Relaxed structures: P63/mmc NiSb(0001) on P63/mmc YCuO2(10-10)

6 cells of NiSb(0001) on 2 of YCuO2(10-10), with [1-100] along [1-210]; the film is strained by +3.8% and −3.4% in the plane and +0.1% along its normal. The learned potential PET-MAD placed the film on the substrate, for up to three pairs of terminations. DFT then relaxed up to 6 Å on each side of the interface, with the rest of the substrate held and the rest of the film rigid, and the same atoms of each slab alone.

The interface (24 Cu, 30 Ni, 48 O, 30 Sb and 24 Y atoms), relaxed in r2SCAN+rVV10:
156
Lattice="7.0377 0 0 0 11.3472 0 0 0 43.2" pbc="T T F"
O 0.004 1.032 6.75
O 3.523 1.032 6.75
Cu 0.005 2.835 6.784
Cu 3.523 2.835 6.784
O 3.514 4.636 6.754
O 7.033 4.636 6.754
Y 1.762 0.182 7.678
Y 5.281 0.182 7.678
Y 1.755 5.492 7.678
Y 5.274 5.492 7.678
O 3.517 6.703 8.65
O 7.036 6.703 8.65
Cu 0.002 8.51 8.742
Cu 3.521 8.51 8.742
O 0.005 10.316 8.651
O 3.523 10.316 8.651
O 1.761 1.027 9.712
O 5.28 1.027 9.712
Cu 1.76 2.837 9.703
Cu 5.279 2.837 9.703
O 1.759 4.646 9.713
O 5.278 4.646 9.713
Y 3.518 5.713 10.698
Y 7.037 5.713 10.698
Y 0.001 11.309 10.697
Y 3.52 11.309 10.697
O 1.759 6.698 11.717
O 5.278 6.698 11.717
Cu 1.759 8.51 11.717
Cu 5.278 8.51 11.717
O 1.759 10.323 11.717
O 5.278 10.323 11.717
O 0 1.024 12.733
O 3.519 1.024 12.733
Cu 0 2.837 12.733
Cu 3.519 2.837 12.733
O 0 4.649 12.733
O 3.519 4.649 12.733
Y 1.759 0 13.749
Y 5.278 0 13.749
Y 1.759 5.674 13.749
Y 5.278 5.674 13.749
O 0 6.698 14.764
O 3.519 6.698 14.764
Cu 0 8.51 14.764
Cu 3.519 8.51 14.764
O 0 10.323 14.764
O 3.519 10.323 14.764
O 1.759 1.024 15.78
O 5.278 1.024 15.78
Cu 1.759 2.837 15.78
Cu 5.278 2.837 15.78
O 1.759 4.649 15.78
O 5.278 4.649 15.78
Y 0 0 16.796
Y 3.519 0 16.796
Y 0 5.674 16.796
Y 3.519 5.674 16.796
O 1.759 6.698 17.812
O 5.278 6.698 17.812
Cu 1.759 8.51 17.812
Cu 5.278 8.51 17.812
O 1.759 10.323 17.812
O 5.278 10.323 17.812
O 0.006 1.026 18.83
O 3.514 1.025 18.831
Cu 3.522 2.839 18.82
Cu 7.037 2.839 18.818
O 3.527 4.652 18.834
O 7.035 4.653 18.834
Y 5.282 5.725 19.842
Y 1.76 11.302 19.838
Y 1.762 5.688 19.856
Y 5.28 11.337 19.851
O 0.013 6.702 20.908
O 3.515 6.68 20.913
O 3.528 10.325 20.903
O 7.031 10.35 20.915
Cu 0.004 8.525 21.033
Cu 3.524 8.503 21.029
O 1.78 1.052 21.791
O 5.266 1.08 21.819
O 1.757 4.604 21.831
O 5.297 4.633 21.801
Cu 1.778 2.827 21.896
Cu 5.282 2.857 21.861
Y 3.496 0.085 22.884
Y 0.026 0.162 22.889
Y 3.551 5.542 22.895
Y 7.021 5.584 22.895
Cu 1.734 8.411 23.272
Cu 5.267 8.631 23.267
O 5.266 6.838 23.507
O 1.732 10.205 23.506
O 1.779 6.629 23.572
O 5.301 10.413 23.575
Ni 1.883 2.04 25.2
Ni 5.414 3.708 25.232
Ni 1.826 5.948 25.335
Ni 5.404 7.388 25.34
Ni 1.886 9.669 25.34
Ni 5.341 11.117 25.332
Sb 6.65 1.778 26.107
Sb 3.131 3.943 26.122
Sb 3.122 0.196 26.35
Sb 6.652 5.539 26.374
Sb 3.167 7.727 26.407
Sb 6.684 9.342 26.405
Ni 5.429 0.033 27.723
Ni 1.843 1.953 27.716
Ni 5.363 3.774 27.728
Ni 1.913 5.696 27.729
Ni 5.431 7.55 27.761
Ni 1.91 9.523 27.759
Sb 0.654 0.046 28.942
Sb 4.152 1.921 28.929
Sb 0.636 3.803 28.932
Sb 4.173 5.682 28.947
Sb 0.683 7.587 28.967
Sb 4.202 9.49 28.963
Ni 5.444 0.027 30.242
Ni 1.925 1.918 30.242
Ni 5.444 3.809 30.242
Ni 1.925 5.701 30.242
Ni 5.444 7.592 30.242
Ni 1.925 9.483 30.242
Sb 3.143 0.026 31.52
Sb 6.662 1.918 31.52
Sb 3.143 3.809 31.52
Sb 6.662 5.7 31.52
Sb 3.143 7.591 31.52
Sb 6.662 9.482 31.52
Ni 5.435 0.026 32.761
Ni 1.916 1.917 32.761
Ni 5.435 3.808 32.761
Ni 1.916 5.7 32.761
Ni 5.435 7.591 32.761
Ni 1.916 9.482 32.761
Sb 0.698 0.027 34.113
Sb 4.216 1.918 34.113
Sb 0.698 3.809 34.113
Sb 4.216 5.7 34.113
Sb 0.698 7.592 34.113
Sb 4.216 9.483 34.113
Ni 5.464 0.025 35.3
Ni 1.946 1.916 35.3
Ni 5.464 3.807 35.3
Ni 1.946 5.699 35.3
Ni 5.464 7.59 35.3
Ni 1.946 9.481 35.3
Sb 3.176 0.025 36.524
Sb 6.695 1.916 36.524
Sb 3.176 3.807 36.524
Sb 6.695 5.698 36.524
Sb 3.176 7.589 36.524
Sb 6.695 9.481 36.524

The strained slab of P63/mmc NiSb(0001) alone (30 Ni and 30 Sb atoms), relaxed in r2SCAN+rVV10:
60
Lattice="7.0377 0 0 0 11.3472 0 0 0 25.6" pbc="T T F"
Ni 5.323 0.028 7.16
Ni 1.804 1.92 7.16
Ni 5.323 3.812 7.16
Ni 1.805 5.703 7.16
Ni 5.324 7.594 7.16
Ni 1.805 9.484 7.16
Sb 3.063 0.029 8.096
Sb 6.581 1.92 8.096
Sb 3.063 3.811 8.096
Sb 6.583 5.702 8.097
Sb 3.065 7.594 8.097
Sb 6.583 9.485 8.097
Ni 5.422 0.029 9.614
Ni 1.903 1.92 9.614
Ni 5.421 3.811 9.614
Ni 1.902 5.702 9.614
Ni 5.421 7.594 9.614
Ni 1.903 9.485 9.614
Sb 0.658 0.029 10.797
Sb 4.177 1.92 10.797
Sb 0.658 3.811 10.797
Sb 4.177 5.703 10.797
Sb 0.658 7.594 10.797
Sb 4.177 9.485 10.797
Ni 5.432 0.03 12.11
Ni 1.913 1.921 12.11
Ni 5.432 3.812 12.11
Ni 1.913 5.703 12.11
Ni 5.432 7.594 12.11
Ni 1.913 9.485 12.11
Sb 3.131 0.029 13.388
Sb 6.65 1.92 13.388
Sb 3.131 3.811 13.388
Sb 6.65 5.702 13.388
Sb 3.131 7.593 13.388
Sb 6.65 9.485 13.388
Ni 5.423 0.028 14.629
Ni 1.905 1.92 14.629
Ni 5.423 3.811 14.629
Ni 1.905 5.702 14.629
Ni 5.423 7.593 14.629
Ni 1.905 9.484 14.629
Sb 0.686 0.029 15.981
Sb 4.205 1.92 15.981
Sb 0.686 3.812 15.981
Sb 4.205 5.703 15.981
Sb 0.686 7.594 15.981
Sb 4.205 9.485 15.981
Ni 5.453 0.027 17.168
Ni 1.934 1.918 17.168
Ni 5.453 3.81 17.168
Ni 1.934 5.701 17.168
Ni 5.453 7.592 17.168
Ni 1.934 9.483 17.168
Sb 3.165 0.027 18.392
Sb 6.684 1.918 18.392
Sb 3.165 3.809 18.392
Sb 6.684 5.7 18.392
Sb 3.165 7.592 18.392
Sb 6.684 9.483 18.392

The interface (24 Cu, 30 Ni, 48 O, 30 Sb and 24 Y atoms), relaxed in r2SCAN+rVV10:
156
Lattice="7.0377 0 0 0 11.3472 0 0 0 44.8" pbc="T T F"
O 0.004 1.032 7.298
O 3.523 1.032 7.298
Cu 0.005 2.835 7.332
Cu 3.523 2.835 7.332
O 3.514 4.636 7.302
O 7.033 4.636 7.302
Y 1.762 0.182 8.226
Y 5.281 0.182 8.226
Y 1.755 5.492 8.226
Y 5.274 5.492 8.226
O 3.517 6.703 9.198
O 7.036 6.703 9.198
O 0.005 10.316 9.199
O 3.523 10.316 9.199
Cu 0.002 8.51 9.29
Cu 3.521 8.51 9.29
O 1.761 1.027 10.26
O 5.28 1.027 10.26
Cu 1.76 2.837 10.25
Cu 5.279 2.837 10.25
O 1.759 4.646 10.261
O 5.278 4.646 10.261
Y 3.518 5.713 11.246
Y 7.037 5.713 11.246
Y 0.001 11.309 11.245
Y 3.52 11.309 11.245
O 1.759 6.698 12.265
O 5.278 6.698 12.265
Cu 1.759 8.51 12.265
Cu 5.278 8.51 12.265
O 1.759 10.323 12.265
O 5.278 10.323 12.265
O 0 1.024 13.281
O 3.519 1.024 13.281
Cu 0 2.837 13.281
Cu 3.519 2.837 13.281
O 0 4.649 13.281
O 3.519 4.649 13.281
Y 1.759 0 14.297
Y 5.278 0 14.297
Y 1.759 5.674 14.297
Y 5.278 5.674 14.297
O 0 6.698 15.312
O 3.519 6.698 15.312
Cu 0 8.51 15.312
Cu 3.519 8.51 15.312
O 0 10.323 15.312
O 3.519 10.323 15.312
O 1.759 1.024 16.328
O 5.278 1.024 16.328
Cu 1.759 2.837 16.328
Cu 5.278 2.837 16.328
O 1.759 4.649 16.328
O 5.278 4.649 16.328
Y 0 0 17.344
Y 3.519 0 17.344
Y 0 5.674 17.344
Y 3.519 5.674 17.344
O 1.759 6.698 18.36
O 5.278 6.698 18.36
Cu 1.759 8.51 18.36
Cu 5.278 8.51 18.36
O 1.759 10.323 18.36
O 5.278 10.323 18.36
O 0.022 1.023 19.375
O 3.509 1.024 19.38
Cu 0.035 2.835 19.404
Cu 3.495 2.835 19.385
O 0.022 4.647 19.372
O 3.508 4.646 19.377
Y 5.284 0.021 20.395
Y 5.284 5.648 20.394
Y 1.769 5.721 20.393
Y 1.769 11.295 20.395
O 7.021 6.705 21.405
O 7.021 10.305 21.401
O 3.557 6.661 21.477
Cu 7.003 8.505 21.471
O 3.557 10.351 21.476
Cu 3.56 8.506 21.614
O 1.686 1.054 22.346
Cu 1.637 2.83 22.255
O 1.686 4.607 22.34
O 5.36 1.034 22.405
Cu 5.395 2.83 22.351
O 5.359 4.625 22.399
Y 3.484 0.21 23.415
Y 3.484 5.449 23.412
Y 0.037 5.767 23.429
Y 0.037 11.235 23.429
Cu 1.923 8.501 23.925
O 1.886 6.718 23.996
Cu 5.137 8.501 24.046
O 1.888 10.283 23.993
O 5.175 6.682 24.325
O 5.175 10.319 24.324
Sb 4.752 2.821 26.175
Sb 1.097 1.045 26.308
Sb 1.096 4.596 26.306
Sb 4.751 6.592 26.494
Sb 1.121 8.495 26.477
Sb 4.751 10.397 26.494
Ni 3.425 0.999 27.466
Ni 3.424 4.642 27.465
Ni 3.479 8.494 27.549
Ni 6.912 2.821 27.634
Ni 6.975 6.543 27.609
Ni 6.975 10.446 27.609
Sb 2.204 2.82 28.806
Sb 2.218 6.583 28.801
Sb 2.218 10.405 28.801
Sb 5.721 0.957 28.862
Sb 5.721 4.685 28.862
Sb 5.801 8.494 28.903
Ni 3.469 0.937 30.108
Ni 3.469 4.704 30.108
Ni 3.473 8.494 30.119
Ni 7.002 2.821 30.159
Ni 7.027 6.583 30.157
Ni 7.027 10.405 30.157
Sb 1.2 0.929 31.41
Sb 4.719 2.821 31.41
Sb 1.2 4.712 31.41
Sb 4.719 6.603 31.41
Sb 1.2 8.494 31.41
Sb 4.719 10.385 31.41
Ni 3.499 0.929 32.687
Ni 7.018 2.821 32.687
Ni 3.499 4.712 32.687
Ni 7.018 6.603 32.687
Ni 3.499 8.494 32.687
Ni 7.018 10.385 32.687
Sb 5.793 0.93 33.967
Sb 2.274 2.821 33.967
Sb 5.793 4.713 33.967
Sb 2.274 6.604 33.967
Sb 5.793 8.495 33.967
Sb 2.274 10.386 33.967
Ni 3.51 0.93 35.18
Ni 7.029 2.822 35.18
Ni 3.51 4.713 35.18
Ni 7.029 6.604 35.18
Ni 3.51 8.495 35.18
Ni 7.029 10.386 35.18
Sb 1.187 0.927 36.652
Sb 4.705 2.818 36.652
Sb 1.187 4.709 36.652
Sb 4.705 6.6 36.652
Sb 1.187 8.492 36.652
Sb 4.705 10.383 36.652
Ni 3.46 0.926 37.588
Ni 6.979 2.817 37.588
Ni 3.46 4.708 37.588
Ni 6.979 6.599 37.588
Ni 3.46 8.49 37.588
Ni 6.979 10.382 37.588

The strained slab of P63/mmc NiSb(0001) alone (30 Ni and 30 Sb atoms), relaxed in r2SCAN+rVV10:
60
Lattice="7.0377 0 0 0 11.3472 0 0 0 25.6" pbc="T T F"
Sb 1.2 0.927 7.127
Sb 4.719 2.818 7.127
Sb 1.2 4.709 7.127
Sb 4.719 6.601 7.127
Sb 1.2 8.492 7.127
Sb 4.719 10.383 7.127
Ni 3.476 0.927 8.424
Ni 6.995 2.818 8.424
Ni 3.476 4.709 8.424
Ni 6.995 6.601 8.424
Ni 3.476 8.492 8.424
Ni 6.995 10.383 8.424
Sb 5.753 0.927 9.572
Sb 2.234 2.818 9.572
Sb 5.753 4.709 9.572
Sb 2.234 6.601 9.572
Sb 5.753 8.492 9.572
Sb 2.234 10.383 9.572
Ni 3.504 0.927 10.971
Ni 7.023 2.818 10.971
Ni 3.504 4.709 10.971
Ni 7.023 6.601 10.971
Ni 3.504 8.492 10.971
Ni 7.023 10.383 10.971
Sb 1.203 0.927 12.213
Sb 4.722 2.818 12.213
Sb 1.203 4.71 12.213
Sb 4.722 6.601 12.213
Sb 1.203 8.492 12.213
Sb 4.722 10.383 12.213
Ni 3.502 0.927 13.489
Ni 7.021 2.819 13.489
Ni 3.502 4.71 13.489
Ni 7.021 6.601 13.489
Ni 3.502 8.492 13.489
Ni 7.021 10.383 13.489
Sb 5.796 0.928 14.769
Sb 2.277 2.819 14.769
Sb 5.796 4.71 14.769
Sb 2.277 6.602 14.769
Sb 5.796 8.493 14.769
Sb 2.277 10.384 14.769
Ni 3.513 0.928 15.982
Ni 7.032 2.819 15.982
Ni 3.513 4.711 15.982
Ni 7.032 6.602 15.982
Ni 3.513 8.493 15.982
Ni 7.032 10.384 15.982
Sb 1.19 0.925 17.454
Sb 4.709 2.816 17.454
Sb 1.19 4.707 17.454
Sb 4.709 6.598 17.454
Sb 1.19 8.489 17.454
Sb 4.709 10.381 17.454
Ni 3.463 0.923 18.391
Ni 6.982 2.815 18.391
Ni 3.463 4.706 18.391
Ni 6.982 6.597 18.391
Ni 3.463 8.488 18.391
Ni 6.982 10.379 18.391
